Relaxed point defects in LaCuGe (P-6m2)

Each is one defect in a periodic cell, named by the atoms that it adds and removes. Nearby atoms may have rearranged, and its site needn't be the most stable one. Unless it was free, the lattice is the bulk crystal's, which may come from another functional.

One La vacancy (Cu16Ge16La15), relaxed in r2SCAN:
47
Lattice="8.4782 7.3423 0 0 -7.3423 8.4989 16.9564 -14.6847 16.9977" pbc="T T T"
Cu 2.096 -1.21 2.127
Ge 8.478 4.871 2.2
La 2.131 -3.662 4.246
La 4.239 -0.027 4.249
La 8.478 0.005 4.302
Ge 8.478 -2.471 6.299
Ge 10.617 1.233 6.299
Cu 4.245 -4.894 6.374
Ge 4.228 -2.451 6.407
Cu 6.383 -1.21 6.372
Cu 10.574 -1.21 6.372
La 4.182 -7.335 8.499
La 8.478 -7.331 8.499
La 6.387 -3.62 8.499
La 10.569 -3.62 8.499
Cu 6.359 -8.566 10.599
Cu 10.597 -8.566 10.599
Ge 6.357 -6.121 10.594
Ge 10.6 -6.121 10.594
Cu 8.478 -4.903 10.638
Cu 12.711 -4.894 10.624
Ge 12.729 -2.451 10.59
Ge 16.956 -2.435 10.598
La 12.717 -7.369 12.748
La 6.347 -11.004 12.752
La 10.609 -11.004 12.752
Cu 8.478 -12.246 14.858
Cu 12.711 -12.236 14.873
Ge 12.729 -9.793 14.906
Ge 16.956 -9.777 14.898
Cu 14.837 -8.566 14.897
Cu 19.076 -8.566 14.897
Ge 14.835 -6.121 14.902
Ge 19.078 -6.121 14.902
La 12.774 -14.678 16.998
La 14.88 -11.081 16.998
La 19.033 -11.081 16.998
Cu 14.861 -15.895 19.125
Cu 16.956 -12.262 19.136
Cu 21.201 -12.236 19.123
Ge 21.184 -9.793 19.089
Ge 14.817 -13.451 19.198
Ge 19.095 -13.451 19.198
La 14.825 -18.346 21.243
La 16.956 -14.68 21.194
Ge 23.296 -13.451 23.296
Cu 16.956 -19.604 23.358

One Cu vacancy (Cu15Ge16La16), relaxed in r2SCAN:
47
Lattice="8.4782 7.3423 0 0 -7.3423 8.4989 16.9564 -14.6847 16.9977" pbc="T T T"
Cu 2.134 -1.244 2.125
Ge 8.478 4.893 2.125
La 2.124 -3.665 4.254
La 4.257 -0.015 4.262
La 8.478 0.013 4.262
Cu 4.239 -4.897 6.374
Ge 4.239 -2.461 6.374
Ge 8.478 -2.443 6.38
Cu 6.362 -1.229 6.381
Cu 10.594 -1.229 6.381
Ge 10.593 1.23 6.384
La 6.354 -3.665 8.495
La 10.602 -3.665 8.495
La 12.735 -0.015 8.487
Cu 6.357 -8.548 10.624
Cu 10.6 -8.548 10.624
Ge 6.363 -6.106 10.624
Ge 10.593 -6.106 10.624
Cu 8.478 -4.894 10.624
Cu 12.711 -4.902 10.624
Ge 12.733 -2.456 10.624
Ge 16.956 -2.381 10.624
La 14.872 -3.697 12.702
La 19.041 -3.697 12.702
La 12.7 -7.358 12.761
Cu 8.478 -12.233 14.841
Cu 12.717 -12.239 14.873
Ge 12.717 -9.804 14.873
Ge 16.956 -9.785 14.867
Cu 14.841 -8.571 14.866
Cu 19.072 -8.571 14.866
Ge 14.842 -6.113 14.863
Ge 19.071 -6.113 14.863
La 8.478 -14.672 16.986
La 16.956 -14.648 17.049
La 14.872 -11.039 17.044
La 19.041 -11.039 17.044
La 21.178 -7.358 16.985
Cu 14.823 -15.929 19.122
Ge 14.781 -13.5 19.122
Ge 19.132 -13.5 19.122
Cu 21.202 -12.244 19.122
Ge 21.18 -9.799 19.122
La 16.956 -14.648 21.196
La 14.832 -18.349 21.251
Cu 16.956 -19.576 23.404
Ge 23.32 -13.455 23.382

One Ge vacancy (Cu16Ge15La16, net moment 2.5 μB), relaxed in r2SCAN:
47
Lattice="8.4782 7.3423 0 0 -7.3423 8.4989 16.9564 -14.6847 16.9977" pbc="T T T"
Cu 2.12 -1.31 2.125
Ge 8.456 4.908 2.125
La 4.269 -0.017 4.247
La 2.12 -3.684 4.267
La 8.487 0 4.258
Cu 4.237 -4.898 6.402
Ge 4.239 -2.444 6.373
Ge 8.478 -2.444 6.376
Cu 6.359 -1.223 6.374
Cu 10.598 -1.223 6.399
Ge 10.598 1.224 6.484
La 6.368 -3.669 8.483
La 10.598 -3.684 8.481
La 12.747 -0.017 8.502
Cu 6.382 -8.587 10.624
Cu 10.598 -8.545 10.624
Ge 6.37 -6.15 10.624
Ge 10.598 -6.109 10.624
Cu 8.478 -4.883 10.624
Cu 12.717 -4.883 10.624
Ge 12.74 -2.434 10.624
Ge 16.983 -2.441 10.624
La 16.927 -7.36 12.745
La 6.349 -11.012 12.764
La 10.598 -10.97 12.751
La 12.709 -7.342 12.756
Cu 8.48 -12.241 14.846
Cu 12.716 -12.241 14.846
Cu 19.076 -8.565 14.848
Ge 19.076 -6.119 14.763
Ge 12.717 -9.787 14.875
Ge 16.956 -9.787 14.871
Cu 14.837 -8.566 14.873
Ge 14.837 -6.122 14.873
La 14.827 -11.012 16.982
La 19.076 -10.97 16.995
La 25.405 -7.36 17.001
La 16.965 -7.342 16.99
La 21.187 -7.342 16.99
Cu 14.813 -15.929 19.122
Ge 14.825 -13.492 19.122
Cu 16.881 -12.204 19.122
Cu 21.271 -12.204 19.122
Ge 21.169 -9.783 19.122
La 14.846 -18.354 21.263
Cu 16.958 -19.583 23.399
Ge 23.315 -13.464 23.372
